Relaxed structures from a DFT study of gaseous Sn(hmds)2; name: bis(bis(trimethylsilyl)amido)tin

They can include metastable forms and fragments. An ion may have rearranged or come apart. Learned potentials proposed many of the starting structures.

The neutral form of Sn(hmds)2 (12 C, 36 H, 2 N, 4 Si and 1 Sn atoms, singlet), relaxed in ωB97X-D3(BJ):
55
pbc="F F F"
Sn -1.346 0.237 1.095
C -1.092 -2.799 2.486
Si 0.514 -1.833 2.658
C 0.586 -1.218 4.427
C 1.916 -3.04 2.361
N 0.528 -0.535 1.505
Si 2.01 0.249 1.064
C 1.661 1.939 0.329
C 3.085 0.561 2.573
C 3.04 -0.762 -0.135
H -1.978 -2.209 2.771
H -1.237 -3.171 1.459
H -1.064 -3.675 3.154
H 0.496 -2.058 5.136
H 1.524 -0.688 4.645
H -0.247 -0.523 4.625
H 1.882 -3.442 1.337
H 2.907 -2.587 2.517
H 1.824 -3.886 3.061
H 1.058 1.892 -0.587
H 2.614 2.44 0.095
H 1.13 2.576 1.057
H 2.565 1.198 3.307
H 3.389 -0.366 3.083
H 4.005 1.085 2.265
H 2.456 -1.125 -0.992
H 3.478 -1.638 0.366
H 3.871 -0.152 -0.527
C -3.898 1.798 -1.731
Si -2.082 2.107 -1.383
C -1.294 2.927 -2.872
C -2.005 3.344 0.033
N -1.24 0.659 -0.926
Si -0.709 -0.477 -2.122
C -2.03 -0.75 -3.429
C -0.41 -2.156 -1.342
C 0.838 0.086 -3.023
H -4.383 1.337 -0.854
H -4.048 1.127 -2.589
H -4.422 2.744 -1.944
H -1.36 2.311 -3.781
H -0.232 3.148 -2.686
H -1.808 3.881 -3.078
H -2.462 4.295 -0.288
H -2.561 3.009 0.924
H -0.967 3.559 0.332
H -2.96 -1.135 -2.981
H -1.674 -1.496 -4.159
H -2.276 0.166 -3.988
H -0.117 -2.875 -2.124
H 0.373 -2.139 -0.573
H -1.336 -2.539 -0.88
H 0.612 0.914 -3.711
H 1.627 0.426 -2.338
H 1.248 -0.743 -3.624

The cation of Sn(hmds)2 (12 C, 36 H, 2 N, 4 Si and 1 Sn atoms, charge +1, doublet), relaxed in ωB97X-D3(BJ):
55
pbc="F F F"
Sn -1.095 0.053 0.771
C 0.477 -1.032 4.519
Si 0.565 -1.747 2.805
C 2.037 -2.863 2.585
C -1.017 -2.693 2.461
N 0.646 -0.468 1.569
Si 2.11 0.49 1.238
C 1.563 2.083 0.425
C 2.986 0.888 2.83
C 3.219 -0.484 0.103
H 1.394 -0.495 4.8
H -0.37 -0.334 4.617
H 0.326 -1.841 5.252
H 1.959 -3.704 3.293
H 2.079 -3.281 1.568
H 2.988 -2.35 2.789
H -1.928 -2.098 2.652
H -1.055 -3.092 1.434
H -1.08 -3.56 3.139
H 1.045 1.928 -0.533
H 2.449 2.704 0.219
H 0.913 2.673 1.093
H 2.347 1.465 3.516
H 3.337 -0.012 3.358
H 3.874 1.5 2.604
H 2.699 -0.805 -0.812
H 3.615 -1.382 0.599
H 4.079 0.136 -0.199
C -2.299 2.961 0.009
Si -2.26 1.911 -1.544
C -3.995 1.379 -1.951
C -1.467 2.846 -2.942
N -1.221 0.518 -1.159
Si -0.605 -0.632 -2.371
C 0.918 0.096 -3.158
C -1.905 -0.982 -3.653
C -0.195 -2.214 -1.458
H -1.292 3.264 0.338
H -2.821 2.468 0.85
H -2.863 3.888 -0.186
H -4.428 0.776 -1.137
H -4.049 0.789 -2.877
H -4.634 2.267 -2.082
H -2.048 3.76 -3.143
H -0.437 3.147 -2.695
H -1.444 2.261 -3.873
H 0.671 0.977 -3.767
H 1.384 -0.649 -3.824
H 1.667 0.398 -2.412
H -1.509 -1.716 -4.374
H -2.817 -1.408 -3.208
H -2.185 -0.084 -4.224
H 0.587 -2.087 -0.693
H -1.091 -2.652 -0.985
H 0.175 -2.962 -2.177

The anion of Sn(hmds)2 (12 C, 36 H, 2 N, 4 Si and 1 Sn atoms, charge -1, doublet), relaxed in ωB97X-D3(BJ):
55
pbc="F F F"
Sn -1.341 -0.299 1.443
C 0.017 -3.039 -2.171
Si -1.471 -2.396 -1.2
C -1.776 -3.609 0.208
C -2.97 -2.652 -2.331
N -1.274 -0.786 -0.687
Si -1.59 0.535 -1.719
C -0.945 0.261 -3.479
C -0.783 2.134 -1.157
C -3.433 0.914 -1.87
H 0.187 -2.434 -3.076
H 0.937 -2.997 -1.568
H -0.141 -4.085 -2.484
H -1.892 -4.623 -0.215
H -0.965 -3.632 0.95
H -2.702 -3.353 0.748
H -2.929 -2.047 -3.249
H -3.036 -3.713 -2.628
H -3.898 -2.391 -1.797
H -1.37 -0.632 -3.962
H -1.201 1.135 -4.104
H 0.152 0.157 -3.48
H -1.193 2.472 -0.195
H -0.968 2.921 -1.909
H 0.3 2.012 -1.031
H -3.605 1.819 -2.478
H -3.987 0.081 -2.329
H -3.853 1.089 -0.865
C 1.755 3.38 1.377
Si 0.818 2.078 2.38
C 1.725 1.932 4.035
C -0.829 2.87 2.838
N 0.651 0.597 1.565
Si 1.959 -0.303 0.951
C 1.754 -2.151 1.231
C 3.618 0.101 1.775
C 2.248 -0.048 -0.893
H 2.725 3.002 1.017
H 1.947 4.279 1.988
H 1.167 3.684 0.497
H 1.259 1.145 4.651
H 1.661 2.883 4.592
H 2.789 1.682 3.916
H -1.473 3.046 1.964
H -0.629 3.84 3.327
H -1.399 2.242 3.541
H 0.878 -2.549 0.706
H 1.624 -2.364 2.304
H 2.647 -2.692 0.871
H 3.62 -0.197 2.835
H 4.413 -0.471 1.263
H 3.886 1.167 1.719
H 3.084 -0.673 -1.25
H 1.343 -0.324 -1.452
H 2.487 1.005 -1.118
